Ti6AlAs2 (P-62m)

The starting structure is a guess, made by putting other elements into a known structure and scaling its cell.

The geometry is from r2SCAN (our DFT code, 500 eV cutoff) under symmetry constraints. Single-point runs followed with v2-sregTM (VASP). Values from PBEsol (our DFT code) and the machine-learned potential MACE-MPA-0 follow a separate relaxation.

Computing times, on virtual CPUs of a shared AMD EPYC server
Method | k-points | One run
r2SCAN (our DFT code) | 5×5×8 | 47 s on 1 CPU
r2SCAN (VASP) | 5×5×8 | not given
PBEsol (our DFT code) | 5×5×8 | 22 s on 1 CPU
v2-sregTM (VASP) | 5×5×8 | not given
r2SCAN+D3(BJ)-ATM+SOC (our DFT code) | 5×5×8 | 84 s on 1 CPU
HSE06 (our DFT code) | 5×5×8 | 57 s on 4 CPUs
MACE-MPA-0 | n/a | under 1 s on 1 CPU
One run is the wall time to compute the 9-atom cell from scratch, at fixed geometry with those k-points, plus any analysis of its bands, orbitals and charges, which differs between methods.

v2-sregTM is a simplified and regularised form of Tao and Mo's meta-GGA. The density of states is a broadened average over interpolated bands, and can be 20% or more from the value at the Fermi level itself.

The crystal is hexagonal, P-62m (No. 189), with a = 6.840 Å, c = 3.628 Å. Its sites are Al 1a (0, 0, 0); Ti 3f (0, 0.4102, 0), 3g (0, 0.7452, 1/2); As 2d (1/3, 2/3, 1/2).

At 0 K, PBEsol finds no imaginary vibration at the zone centre.

Property | r2SCAN | PBEsol | MACE-MPA-0 | v2-sregTM
Formation energy (eV/atom) | −0.718 | −0.671 | −0.624 | n/a
Bulk modulus (GPa) | n/a | 138 | 165 | n/a
Density of states within 0.4 eV of E_F (states/eV per atom) | 0.54 | 0.62 | n/a | 0.60
Shear modulus (GPa) | n/a | 71 | 67 | n/a

The hybrid HSE06 in our DFT code disagrees on the density of states within 0.4 eV of E_F, giving 0.33 states/eV per atom.